Relaxed crystal structures

Rb2NiP2 (Cmcm), relaxed in r2SCAN+rVV10:
{"group": "Cmcm", "cell": {"a": 6.611, "b": 13.919, "c": 5.693}, "sites": [["Rb", "4c", 0, 0.2132, 0.25], ["Rb", "4c", 0, 0.5895, 0.25], ["Ni", "4a", 0, 0, 0], ["P", "8g", 0.1646, 0.9043, 0.25]]}

ScNiP (Pnma), relaxed in r2SCAN+rVV10:
{"group": "Pnma", "cell": {"a": 6.307, "b": 3.721, "c": 7.017}, "sites": [["Sc", "4c", 0.0198, 0.25, 0.6856], ["Ni", "4c", 0.1401, 0.25, 0.0609], ["P", "4c", 0.7669, 0.25, 0.1176]]}

FeNiP4 (P21), relaxed in r2SCAN+rVV10:
{"group": "P2_1", "cell": {"a": 5.537, "b": 5.539, "c": 5.617, "beta": 114.18}, "sites": [["Fe", "2a", 0.2708, 0, 0.036], ["Ni", "2a", 0.7285, -0.0026, 0.4636], ["P", "2a", 0.3529, 0.3655, 0.9472], ["P", "2a", 0.6739, 0.6209, 0.5817], ["P", "2a", 0.1561, 0.6279, 0.1092], ["P", "2a", 0.8423, 0.3754, 0.3776]]}

FeNiP4 (P2/m), relaxed in r2SCAN+rVV10:
{"group": "P2/m", "cell": {"a": 4.755, "b": 2.99, "c": 5.555, "beta": 90.16}, "sites": [["Fe", "1a", 0, 0, 0], ["Ni", "1h", 0.5, 0.5, 0.5], ["P", "2m", 0.175, 0, 0.3685], ["P", "2n", 0.6811, 0.5, 0.1242]]}

FeNiP4 (P21/c), no spin, relaxed in r2SCAN+rVV10:
{"group": "P2_1/c", "cell": {"a": 5.624, "b": 5.549, "c": 5.603, "beta": 115.49}, "sites": [["Fe", "2a", 0, 0, 0], ["Ni", "2d", 0.5, 0, 0.5], ["P", "4e", 0.0774, 0.3668, 0.9022], ["P", "4e", 0.5975, 0.3771, 0.4143]]}

NiGe3P4 (I-42m), relaxed in r2SCAN+rVV10:
{"group": "I-42m", "cell": {"a": 5.301, "c": 10.629}, "sites": [["Ni", "2a", 0, 0, 0], ["Ge", "2b", 0, 0, 0.5], ["Ge", "4d", 0, 0.5, 0.25], ["P", "8i", 0.2337, 0.2337, 0.1155]]}

NiSi3P4 (P-43m), relaxed in r2SCAN+rVV10:
{"group": "P-43m", "cell": {"a": 5.165}, "sites": [["Ni", "1a", 0, 0, 0], ["Si", "3c", 0, 0.5, 0.5], ["P", "4e", 0.2375, 0.2375, 0.2375]]}

NiGe3P4 (P-43m), relaxed in r2SCAN+rVV10:
{"group": "P-43m", "cell": {"a": 5.309}, "sites": [["Ni", "1a", 0, 0, 0], ["Ge", "3c", 0, 0.5, 0.5], ["P", "4e", 0.2313, 0.2313, 0.2313]]}

ScNiP (F-43m), relaxed in r2SCAN+rVV10:
{"group": "F-43m", "cell": {"a": 5.636}, "sites": [["Sc", "4a", 0, 0, 0], ["Ni", "4c", 0.25, 0.25, 0.25], ["P", "4b", 0.5, 0.5, 0.5]]}

NiPtP4 (P2/m), relaxed in r2SCAN+rVV10:
{"group": "P2/m", "cell": {"a": 4.457, "b": 3.585, "c": 5.587, "beta": 90.03}, "sites": [["Ni", "1a", 0, 0, 0], ["Pt", "1h", 0.5, 0.5, 0.5], ["P", "2m", 0.1868, 0, 0.3737], ["P", "2n", 0.7056, 0.5, 0.1086]]}
